Relaxed structures from a DFT study of an O vacancy near the interface of amorphous Al2O3 on amorphous InGaZn4O7

They can include metastable forms and reference structures, such as a clean host or a free molecule. Learned potentials proposed many of the starting structures, and made any amorphous part.

A periodic cell (Al52Ga11In11O154Zn44), relaxed in r2SCAN:
272
Lattice="11 0 0 0 11 0 0 0 25.5228" pbc="T T T"
Al 3.622 1.336 0.026
Zn 3.542 4.375 0.059
Zn 0.556 1.315 0.216
O 5.505 3.886 0.183
O 8.554 7.725 0.167
Al 10.676 4.554 0.359
Zn 2.213 6.987 0.428
Zn 5.081 8.623 0.391
Ga 6.64 0.472 0.533
Zn 10.499 7.879 0.477
O 6.997 9.702 0.577
In 7.554 5.793 0.69
O 3.201 8.842 0.792
Zn 8.612 2.271 1.441
O 2.97 5.584 1.433
O 5.997 7.181 1.427
O 3.937 1.849 1.688
O 10.419 1.529 1.827
O 6.866 1.338 2.133
O 7.754 3.95 2.065
O 10.842 4.444 2.149
O 0.876 7.581 2.097
In 7.742 8.431 2.122
In 5.695 3.167 2.273
Zn 4.444 6.502 2.375
Zn 1.342 5.67 2.592
O 8.661 6.565 2.55
Zn 2.363 8.902 2.644
Zn 10.742 10.86 2.8
O 9.544 9.337 2.929
O 1.68 10.681 2.955
Ga 3.049 0.938 3.056
Zn 0.323 2.735 3.17
O 4.845 4.849 3.291
Zn 10.487 7.676 3.541
In 8.944 4.787 3.63
O 3.798 7.903 3.602
O 6.955 9.596 3.628
O 2.152 2.414 3.802
O 4.386 10.976 3.847
Zn 6.288 0.623 3.881
O 5.5 2.509 4.367
O 1.957 5.457 4.442
Zn 5.283 8.93 4.423
Ga 8.642 10.015 4.58
O 10.191 3.329 4.707
In 3.42 3.819 4.662
O 10.279 0.152 4.768
Zn 5.741 5.713 4.78
O 0.908 8.364 4.848
O 9.958 6.271 5.001
Zn 2.597 7.312 5.052
O 7.692 0.454 5.344
O 7.561 4.986 5.254
Zn 0.95 10.293 5.341
O 6.33 7.352 5.508
In 0.378 4.797 5.725
O 8.904 8.605 5.739
Zn 4.276 0.439 5.752
Zn 9.431 1.582 5.899
Ga 8.097 6.836 5.87
O 4.659 4.646 6.058
O 2.433 0.203 6.233
In 6.455 3.214 6.174
O 5.19 9.762 6.173
O 1.864 3.572 6.615
In 10.71 7.9 6.591
O 3.274 7.798 6.782
Zn 6.704 10.821 6.93
O 5.402 1.458 7.026
Zn 1.543 1.661 7.008
O 8.195 2.454 7.167
Zn 5.351 8.169 7.208
O 0.579 6.136 7.396
O 0.659 9.55 7.369
O 10.717 1.505 7.541
Zn 2.706 9.566 7.561
O 8.722 6.85 7.673
Zn 4.701 5.142 7.91
Zn 2.381 6.78 8.125
O 6.25 4.059 8.188
O 6.812 9.622 8.439
Zn 9.697 2.87 8.535
Ga 1.954 3.873 8.477
O 5.581 6.785 8.499
Zn 4.253 1.258 8.571
Zn 0.015 10.884 8.607
Zn 6.997 2.402 8.825
O 2.575 2.181 8.901
Zn 7.283 5.634 8.854
Zn 10.198 5.709 8.89
O 3.851 10.384 8.933
O 3.123 5.168 9.015
In 8.409 8.467 9.143
O 0.332 3.971 9.3
O 8.759 4.478 9.374
O 2.179 8.043 9.517
O 9.492 10.18 9.637
O 5.671 1.464 9.96
Zn 5.685 10.246 10.019
O 8.565 2.065 10.105
O 10.283 7.272 10.056
O 1.107 0.027 10.241
O 7.501 7.075 10.403
Zn 5.54 7.323 10.353
Ga 8.483 0.354 10.741
Ga 0.999 7.355 10.744
In 2.816 9.707 10.704
In 2.083 1.759 10.947
Ga 8.415 3.72 11.143
Zn 3.463 5.287 11.078
O 4.699 8.868 11.177
Zn 0.346 4.417 11.294
Zn 10.726 9.941 11.344
O 7.131 10.336 11.326
Ga 5.408 2.524 11.438
O 6.597 3.944 11.361
O 1.636 5.792 11.432
O 3.689 3.31 11.524
Zn 8.911 6.961 11.759
O 3.384 0.426 11.887
O 9.589 5.004 11.862
O 4.963 6.198 11.914
O 1.202 8.779 11.915
O 0.602 2.665 12.117
O 9.653 0.325 12.164
O 9.423 8.667 12.562
Zn 6.454 5.311 12.815
O 8.471 2.709 12.945
Zn 4.827 7.955 12.897
Ga 10.097 1.862 13.007
Zn 7.809 9.659 13.022
O 5.658 1.632 13.109
Al 4.078 0.791 13.456
Zn 3.467 3.9 13.472
O 7.99 6.279 13.639
Zn 0.109 8.521 13.574
Zn 9.773 5.395 13.809
O 3.239 7.645 14.009
Ga 7.063 2.442 14.145
O 6.337 8.425 14.073
O 3.13 2.075 14.164
Zn 1.33 2.697 14.206
O 0.041 6.809 14.343
O 0.015 1.281 14.439
O 6.254 4.097 14.355
O 4.21 10.238 14.366
O 10.79 3.941 14.517
O 7.233 10.701 14.611
Al 2.958 6.051 14.662
O 1.253 9.73 14.674
Al 2.884 9.119 14.928
Al 7.474 7.335 14.991
Al 5.78 9.845 15.229
Al 0.313 10.975 15.504
O 7.826 1.916 15.831
Al 8.12 0.198 16.018
Al 5.993 4.697 16.011
O 4.181 5.51 15.958
O 8.816 7.813 16.049
O 9.692 10.405 15.972
O 1.914 6.143 16.133
O 6.532 6.403 16.141
Al 0.272 6.814 16.056
Al 10.937 3.953 16.23
O 1.652 3.234 16.338
O 4.846 3.182 16.38
Al 3.284 3.973 16.498
O 5.398 0.182 16.592
O 3.156 8.644 16.575
O 6.248 8.883 16.669
O 10.278 5.543 16.787
O 7.543 4.256 16.948
O 0.974 0.491 16.974
O 0.328 8.307 17.039
Al 9.669 8.966 17.007
Al 5.009 1.714 17.317
O 9.988 2.983 17.278
Al 8.085 2.634 17.514
Al 3.347 6.341 17.497
Al 1.617 1.915 17.599
Al 8.69 5.418 17.628
Al 6.334 7.405 17.724
Al 1.926 8.746 17.808
O 7.746 10.895 17.755
O 3.331 1.543 17.979
Al 6.082 10.168 17.97
O 3.094 4.627 18.106
O 6.35 2.356 18.327
O 4.947 6.476 18.39
O 7.715 6.577 18.549
O 2.367 7.25 18.627
O 9.528 9.432 18.717
O 2.197 10.077 18.901
O 8.897 1.856 19.016
O 1.134 2.857 19.012
Al 10.249 3.073 19.147
O 5.906 8.765 19.068
Al 8.952 0.11 19.239
O 9.162 4.561 19.173
O 5.127 0.169 19.311
Al 3.349 0.349 19.317
Al 2.531 4.111 19.707
Al 5.831 3.087 19.814
O 6.454 4.704 20.109
O 1.103 5.295 20.069
Al 5.169 5.919 20.064
Al 10.011 8.505 20.106
O 4.017 3.03 20.186
Al 8.137 5.635 20.183
O 0.729 8.409 20.224
O 10.705 0.253 20.316
Al 1.975 6.977 20.345
O 9.295 7.006 20.468
Al 1.193 10.146 20.491
Al 5.023 8.615 20.587
O 7.79 10.793 20.576
O 3.564 5.532 20.651
Al 6.143 0.312 20.866
O 2.49 0.401 20.865
O 10.503 3.04 20.98
O 3.302 8.305 20.992
O 5.999 2.034 21.222
O 5.843 7.131 21.186
Al 0.503 4.409 21.445
Al 10.745 1.437 21.701
O 9.536 9.179 21.684
O 5.299 9.973 21.651
Al 4.362 2.564 21.914
O 2.139 3.786 21.982
O 8.365 5.548 22.046
O 1.821 6.621 22.151
Al 9.027 7.291 22.21
Al 8.425 10.472 22.262
O 0.96 10.063 22.429
Al 3.273 5.312 22.518
O 9.236 1.123 22.556
Al 2.36 0.306 22.655
O 3.998 1.109 22.829
O 4.711 4.056 22.837
Al 2.973 8.04 22.77
O 1.081 1.626 22.94
O 6.851 0.275 23.024
O 10.756 4.817 22.998
O 7.622 7.941 23
Al 5.973 7.195 23.092
O 4.21 6.792 23.164
O 10.435 7.475 23.296
O 7.536 3.364 23.414
Al 8.928 4.578 23.372
Al 10.62 9.289 23.421
Al 5.082 10.523 23.405
O 3.277 9.8 23.496
Al 7.889 1.643 23.573
Al 0.817 6.341 23.689
Al 1.639 3.254 23.766
O 8.975 9.93 23.93
Al 6.032 4.208 24.028
O 2.26 5.055 24.076
O 5.745 8.834 24.1
O 6.548 5.865 24.212
O 1.941 7.833 24.246
Al 7.698 8.869 24.566
O 3.035 2.731 24.736
Al 2.12 9.545 25.017
O 5.048 0.375 25.105
O 0.403 3.145 25.114
O 9.062 4.707 25.15
O 0.301 9.501 25.131
O 8.004 1.458 25.294
O 2.17 0.32 25.406
O 0.336 6.124 25.45

A periodic cell (Al52Ga11In11O154Zn44), relaxed in r2SCAN:
272
Lattice="11 0 0 0 11 0 0 0 25.5228" pbc="T T T"
Al 3.623 1.339 0.039
Zn 3.549 4.373 0.08
Zn 0.554 1.315 0.228
O 5.509 3.885 0.199
O 8.564 7.745 0.17
Al 10.679 4.563 0.363
Zn 2.221 6.985 0.421
Zn 5.085 8.635 0.392
Ga 6.643 0.484 0.531
Zn 10.506 7.899 0.494
O 6.998 9.713 0.574
In 7.563 5.805 0.698
O 3.206 8.846 0.791
O 2.974 5.592 1.442
O 6 7.192 1.426
Zn 8.618 2.275 1.457
O 3.942 1.856 1.697
O 10.423 1.534 1.838
O 6.87 1.34 2.137
O 7.76 3.953 2.074
O 0.88 7.591 2.097
In 7.747 8.44 2.121
O 10.849 4.452 2.151
In 5.702 3.17 2.286
Zn 4.454 6.505 2.379
O 8.658 6.569 2.548
Zn 1.345 5.681 2.597
Zn 2.372 8.903 2.647
Zn 10.749 10.863 2.804
O 9.551 9.339 2.926
O 1.686 10.68 2.969
Ga 3.054 0.939 3.062
Zn 0.332 2.743 3.173
O 4.851 4.853 3.298
Zn 10.494 7.682 3.549
In 8.951 4.792 3.633
O 3.804 7.904 3.604
O 6.962 9.595 3.632
O 2.158 2.416 3.805
O 4.396 10.972 3.841
Zn 6.298 0.618 3.881
O 5.501 2.505 4.374
O 1.962 5.458 4.443
Zn 5.288 8.928 4.43
Ga 8.65 10.014 4.582
O 10.197 3.331 4.706
In 3.422 3.822 4.67
O 10.286 0.149 4.769
Zn 5.746 5.719 4.787
O 0.919 8.36 4.848
O 9.966 6.27 4.996
Zn 2.607 7.308 5.057
O 7.697 0.446 5.348
O 7.567 4.989 5.256
Zn 0.965 10.292 5.33
O 6.341 7.357 5.515
Zn 4.295 0.451 5.743
In 0.384 4.797 5.728
O 8.919 8.601 5.734
Zn 9.439 1.581 5.893
Ga 8.108 6.836 5.873
O 4.668 4.647 6.061
O 2.451 0.204 6.219
In 6.462 3.217 6.173
O 5.183 9.76 6.178
O 1.878 3.57 6.607
In 10.721 7.904 6.596
O 3.29 7.783 6.785
Zn 6.709 10.806 6.931
O 5.419 1.453 7.029
Zn 1.555 1.657 6.998
O 8.206 2.458 7.155
Zn 5.373 8.168 7.221
O 0.588 6.138 7.391
O 0.687 9.548 7.362
O 10.728 1.504 7.528
Zn 2.736 9.563 7.53
O 8.737 6.849 7.674
Zn 4.71 5.137 7.916
Zn 2.388 6.77 8.127
O 6.255 4.05 8.19
O 6.814 9.587 8.429
Zn 9.708 2.87 8.52
Ga 1.966 3.857 8.474
O 5.594 6.775 8.508
Zn 4.261 1.242 8.566
Zn 0.031 10.885 8.59
Zn 7.001 2.387 8.81
O 2.58 2.159 8.888
Zn 7.291 5.628 8.851
Zn 10.211 5.705 8.891
O 3.872 10.358 8.924
O 3.13 5.154 9.015
In 8.418 8.449 9.161
O 0.339 3.972 9.281
O 8.766 4.471 9.36
O 2.184 8.013 9.53
O 9.494 10.18 9.604
O 5.686 1.436 9.943
Zn 5.68 10.216 10.01
O 8.57 2.055 10.084
O 10.293 7.263 10.063
O 1.13 0.011 10.221
O 7.516 7.053 10.417
Zn 5.557 7.308 10.366
Ga 8.483 0.344 10.717
In 2.829 9.675 10.688
Ga 1.003 7.34 10.764
In 2.117 1.729 10.95
Ga 8.431 3.701 11.122
Zn 3.466 5.254 11.076
O 4.703 8.832 11.208
Zn 0.367 4.396 11.287
Zn 10.731 9.946 11.299
O 7.126 10.331 11.304
Ga 5.417 2.479 11.431
O 6.615 3.894 11.377
O 1.646 5.778 11.442
O 3.706 3.269 11.484
O 9.6 4.977 11.843
Zn 8.936 6.937 11.782
O 3.43 0.374 11.859
O 4.972 6.16 11.905
O 1.204 8.789 11.91
O 9.657 0.323 12.131
O 0.622 2.645 12.076
O 9.399 8.689 12.511
Zn 6.46 5.284 12.799
Zn 4.767 7.871 12.923
Ga 10.153 1.842 12.977
O 8.527 2.703 12.954
Zn 7.788 9.641 12.991
O 5.695 1.569 13.099
Al 4.103 0.713 13.441
Zn 3.442 3.86 13.44
Zn 0.086 8.597 13.538
O 7.998 6.231 13.633
Zn 9.775 5.263 13.797
O 3.148 7.542 14.009
O 3.177 2.018 14.092
Ga 7.093 2.415 14.101
O 6.318 8.372 14.086
O 10.903 6.857 14.203
Zn 1.377 2.629 14.288
O 0.08 1.196 14.369
O 6.305 4.071 14.354
O 4.189 10.147 14.395
O 10.905 3.935 14.55
O 7.235 10.661 14.609
Al 2.774 5.944 14.653
O 1.261 9.671 14.763
Al 7.498 7.299 14.967
Al 2.871 8.999 14.959
Al 5.788 9.798 15.221
Al 0.358 10.987 15.543
O 7.845 1.909 15.822
Al 10.973 6.911 15.925
Al 8.133 0.194 15.99
Al 6.097 4.65 16.004
O 4.032 5.58 15.983
O 1.51 5.882 15.993
O 8.87 7.871 15.967
O 9.713 10.448 15.996
O 1.926 3.246 16.217
Al 0.352 4.318 16.207
O 6.584 6.359 16.167
O 4.967 3.226 16.441
O 5.376 0.17 16.576
Al 3.423 3.994 16.625
O 3.101 8.351 16.594
O 10.084 5.587 16.665
O 6.255 8.869 16.687
O 0.999 0.562 16.991
O 7.556 4.155 17.01
O 0.277 8.295 17.034
Al 9.652 9.012 17.013
Al 4.936 1.684 17.32
O 10.782 3.143 17.38
Al 7.851 2.492 17.547
Al 3.414 6.439 17.531
Al 1.423 2.118 17.568
Al 8.667 5.358 17.643
O 7.718 10.966 17.738
Al 6.374 7.413 17.76
Al 1.857 8.673 17.832
O 3.284 1.612 17.935
Al 6.07 10.181 17.969
O 3.125 4.702 18.172
O 6.28 2.283 18.403
O 4.975 6.529 18.437
O 7.735 6.557 18.549
O 2.316 7.199 18.654
O 9.482 9.457 18.712
O 9.054 1.904 18.751
O 2.173 10.051 18.85
Al 10.391 3.155 19.126
O 5.966 8.793 19.095
Al 8.999 0.171 19.213
Al 3.251 0.405 19.241
O 1.328 2.799 19.238
O 9.197 4.551 19.165
O 5.05 0.155 19.278
Al 2.554 4.101 19.754
Al 5.803 3.104 19.864
O 6.463 4.71 20.106
O 1.09 5.288 20.102
Al 5.172 5.928 20.105
Al 9.977 8.517 20.094
O 4.034 3.052 20.228
Al 8.169 5.619 20.189
O 0.7 8.416 20.2
O 10.678 0.275 20.288
Al 1.949 6.962 20.371
O 9.293 7.007 20.466
Al 1.174 10.147 20.463
O 7.797 10.924 20.538
Al 5.023 8.631 20.59
O 3.57 5.539 20.693
Al 6.106 0.328 20.799
O 2.471 0.376 20.836
O 10.473 3.047 20.979
O 3.299 8.309 20.991
O 5.994 2.031 21.246
O 5.841 7.149 21.207
Al 0.509 4.385 21.47
O 5.324 9.992 21.642
Al 10.75 1.447 21.695
O 9.478 9.196 21.651
Al 4.357 2.571 21.948
O 2.15 3.795 22.023
O 8.372 5.546 22.046
O 1.819 6.635 22.169
Al 9.017 7.303 22.207
Al 8.41 10.513 22.243
O 0.927 10.078 22.4
Al 2.352 0.301 22.625
O 9.243 1.144 22.558
Al 3.275 5.321 22.552
O 3.984 1.103 22.82
Al 2.972 8.049 22.775
O 1.086 1.631 22.933
O 4.718 4.063 22.862
O 10.757 4.82 23.012
O 7.622 7.929 23.023
O 6.863 0.279 23.055
Al 5.969 7.206 23.113
O 4.207 6.804 23.185
O 10.435 7.497 23.275
O 7.538 3.37 23.424
Al 8.93 4.582 23.38
Al 10.614 9.307 23.423
Al 5.091 10.541 23.399
O 3.263 9.811 23.485
Al 7.898 1.651 23.588
Al 0.807 6.356 23.696
Al 1.645 3.257 23.785
O 8.976 9.944 23.912
Al 6.039 4.212 24.05
O 2.261 5.07 24.105
O 5.738 8.85 24.095
O 6.546 5.87 24.227
O 1.934 7.848 24.252
Al 7.705 8.887 24.564
O 3.045 2.733 24.742
Al 2.121 9.556 25.024
O 5.049 0.389 25.103
O 0.406 3.147 25.124
O 0.299 9.521 25.127
O 9.063 4.713 25.156
O 8.018 1.468 25.308
O 2.172 0.324 25.435
O 0.325 6.139 25.451

A periodic cell (Al52Ga11In11O154Zn44, charge +1, net moment 1 μB), relaxed in r2SCAN:
272
Lattice="11 0 0 0 11 0 0 0 25.5228" pbc="T T T"
Al 3.622 1.343 0.041
Zn 3.543 4.361 0.07
Zn 0.554 1.321 0.218
O 5.506 3.886 0.2
O 8.57 7.747 0.175
Al 10.681 4.56 0.355
Zn 2.229 6.983 0.429
Zn 5.093 8.64 0.42
Ga 6.648 0.49 0.526
Zn 10.513 7.899 0.488
O 7.006 9.719 0.588
In 7.573 5.808 0.704
O 3.211 8.848 0.802
Zn 8.627 2.286 1.447
O 2.988 5.582 1.437
O 6.019 7.19 1.438
O 3.941 1.871 1.695
O 10.431 1.535 1.835
O 6.882 1.349 2.131
O 7.763 3.959 2.075
O 10.859 4.443 2.143
O 0.896 7.583 2.085
In 7.761 8.44 2.128
In 5.705 3.17 2.286
Zn 4.469 6.49 2.375
Zn 1.357 5.668 2.587
O 8.694 6.574 2.554
Zn 2.382 8.89 2.656
Zn 10.755 10.865 2.791
O 9.569 9.334 2.934
O 1.697 10.671 3.011
Ga 3.072 0.934 3.058
Zn 0.355 2.74 3.166
O 4.874 4.851 3.313
Zn 10.509 7.664 3.526
In 8.968 4.789 3.627
O 3.827 7.892 3.601
O 6.984 9.577 3.655
O 2.176 2.408 3.811
O 4.433 10.954 3.8
Zn 6.344 0.595 3.856
O 5.493 2.479 4.385
O 1.974 5.445 4.435
Zn 5.286 8.94 4.428
Ga 8.688 9.999 4.593
O 10.218 3.332 4.7
In 3.442 3.82 4.673
O 10.32 0.139 4.768
Zn 5.764 5.734 4.8
O 0.961 8.353 4.813
O 9.981 6.277 5.005
Zn 2.637 7.277 5.047
O 7.72 0.43 5.347
O 7.586 4.987 5.253
Zn 1.043 10.3 5.255
O 6.385 7.364 5.528
Zn 4.368 0.518 5.681
In 0.399 4.797 5.724
O 8.958 8.611 5.779
Zn 9.476 1.572 5.868
Ga 8.154 6.835 5.879
O 4.694 4.643 6.071
O 2.518 0.234 6.161
In 6.493 3.227 6.154
O 5.133 9.755 6.194
O 1.893 3.572 6.606
In 10.792 7.924 6.568
O 3.333 7.737 6.774
Zn 6.72 10.758 6.904
O 5.487 1.44 7.025
Zn 1.586 1.652 6.955
O 8.262 2.469 7.122
Zn 5.418 8.131 7.208
O 0.805 9.534 7.34
O 0.616 6.144 7.389
Zn 2.883 9.585 7.399
O 10.771 1.479 7.514
O 8.751 6.822 7.691
Zn 4.735 5.105 7.937
Zn 2.419 6.776 8.136
O 6.285 4.01 8.201
O 6.843 9.548 8.407
Zn 4.297 1.204 8.529
Zn 9.774 2.854 8.487
Ga 2.002 3.846 8.467
O 5.631 6.747 8.518
Zn 0.09 10.846 8.545
Zn 7.059 2.309 8.72
Zn 7.325 5.609 8.801
O 2.638 2.149 8.861
Zn 10.272 5.705 8.878
O 3.909 10.328 8.906
O 3.153 5.14 9.033
In 8.433 8.409 9.157
O 0.389 3.948 9.311
O 8.821 4.456 9.29
O 2.25 7.914 9.615
O 9.546 10.133 9.597
O 5.766 1.376 9.885
Zn 5.708 10.16 9.989
O 8.629 2.02 10.083
O 10.346 7.219 10.112
O 1.165 0.005 10.19
O 7.552 7.013 10.443
Zn 5.582 7.279 10.376
Ga 8.518 0.297 10.691
In 2.858 9.641 10.65
Ga 1.055 7.281 10.842
In 2.159 1.722 10.903
Ga 8.472 3.708 11.004
Zn 3.468 5.206 11.1
O 4.738 8.81 11.214
Zn 10.798 9.94 11.242
Ga 5.481 2.471 11.306
Zn 0.404 4.362 11.322
O 7.173 10.271 11.278
O 6.68 3.877 11.358
O 3.781 3.24 11.482
O 1.677 5.726 11.555
O 3.45 0.357 11.815
O 9.614 4.933 11.827
Zn 9.022 6.878 11.758
O 4.975 6.126 11.917
O 1.199 8.794 11.909
O 0.661 2.584 12.085
O 9.664 0.24 12.154
Zn 6.488 5.286 12.747
O 9.391 8.554 12.66
Ga 10.177 1.774 12.934
Zn 4.714 7.816 12.937
O 5.715 1.587 13.014
O 8.609 2.779 13.027
Zn 7.766 9.545 12.969
Al 4.138 0.724 13.368
Zn 4.001 3.661 13.536
Zn 0.085 8.684 13.565
O 8.019 6.095 13.707
Zn 9.472 4.795 13.809
Ga 7.109 2.353 14.038
O 3.107 7.735 13.963
O 3.207 1.987 14.114
O 6.34 8.317 14.088
Zn 1.422 2.738 14.187
O 6.231 4 14.301
O 4.235 10.219 14.349
O 10.926 1.478 14.524
O 0.096 4.19 14.463
O 0.566 7.188 14.588
O 1.222 10.034 14.566
O 7.193 10.664 14.552
Al 2.771 9.27 14.773
Al 7.498 7.235 14.977
Al 2.252 6.787 15.24
Al 5.785 9.768 15.192
Al 0.275 0.148 15.543
O 7.788 1.912 15.77
Al 8.087 0.206 15.925
O 8.927 7.86 15.921
Al 6.177 4.547 15.994
O 3.649 5.787 16.008
O 9.659 10.462 15.952
Al 10.708 6.928 16.087
O 1.863 3.24 16.171
Al 0.275 4.349 16.214
O 6.527 6.29 16.153
O 2.672 8.401 16.331
O 4.854 3.325 16.373
O 9.764 5.474 16.413
Al 3.294 4.106 16.522
O 1.222 5.881 16.5
O 5.314 0.167 16.572
O 6.299 8.874 16.678
Al 9.57 9.084 17.036
O 0.875 0.582 17.056
O 7.492 4.031 17.073
Al 4.823 1.729 17.224
O 0.107 8.283 17.223
O 10.736 3.17 17.384
Al 1.387 2.14 17.57
Al 7.755 2.323 17.57
O 7.668 0.103 17.697
Al 8.581 5.264 17.655
Al 3.393 6.242 17.766
Al 6.337 7.398 17.771
Al 1.745 8.678 17.83
O 3.224 1.586 17.917
Al 6.037 10.218 17.974
O 3.144 4.555 18.215
O 6.139 2.267 18.354
O 4.995 6.448 18.471
O 7.709 6.535 18.52
O 2.4 7.287 18.679
O 9.348 9.512 18.729
O 8.999 1.939 18.803
O 2.159 10.049 18.827
Al 10.364 3.17 19.135
O 5.904 8.773 19.053
Al 3.241 0.394 19.235
O 1.279 2.797 19.25
O 9.216 4.591 19.176
O 5.029 0.117 19.32
Al 9.002 0.219 19.276
Al 5.76 3.083 19.845
Al 2.528 4.043 19.83
O 6.472 4.673 20.116
O 1.09 5.326 20.087
Al 9.935 8.547 20.072
Al 8.166 5.628 20.199
Al 5.199 5.898 20.162
O 0.665 8.434 20.16
O 10.661 0.295 20.29
O 4.009 3.005 20.269
Al 1.927 7 20.382
O 9.248 7.043 20.452
Al 1.161 10.156 20.456
O 7.773 10.926 20.549
Al 4.999 8.63 20.585
O 3.58 5.524 20.695
Al 6.085 0.316 20.838
O 2.459 0.372 20.826
O 10.448 3.079 20.992
O 3.279 8.319 21.004
O 6.012 2.031 21.236
O 5.847 7.158 21.208
Al 0.471 4.44 21.461
O 9.475 9.214 21.648
Al 10.745 1.475 21.699
O 5.33 9.958 21.668
Al 4.399 2.552 21.972
O 2.11 3.824 21.984
O 8.372 5.566 22.043
O 1.809 6.648 22.169
Al 9.011 7.327 22.204
Al 8.401 10.518 22.256
O 0.927 10.072 22.388
Al 3.266 5.325 22.548
Al 2.353 0.294 22.613
O 9.237 1.151 22.555
O 3.997 1.08 22.811
Al 2.967 8.054 22.789
O 1.094 1.632 22.919
O 4.714 4.062 22.866
O 10.74 4.851 23.014
O 7.618 7.948 23.027
O 6.853 0.289 23.054
Al 5.967 7.22 23.125
O 4.205 6.806 23.179
O 10.431 7.513 23.271
O 7.531 3.383 23.42
Al 8.917 4.601 23.383
Al 10.614 9.32 23.424
Al 5.087 10.527 23.418
O 3.255 9.812 23.498
Al 7.892 1.665 23.582
Al 0.799 6.365 23.7
Al 1.642 3.258 23.764
O 8.974 9.953 23.918
Al 6.037 4.222 24.057
O 2.257 5.062 24.09
O 5.736 8.849 24.119
O 6.551 5.878 24.228
O 1.933 7.846 24.264
Al 7.709 8.892 24.577
O 3.045 2.724 24.716
Al 2.123 9.559 25.039
O 5.048 0.389 25.111
O 0.403 3.147 25.104
O 0.301 9.53 25.126
O 9.061 4.712 25.16
O 8.017 1.478 25.301
O 2.173 0.325 25.461
O 0.326 6.138 25.45
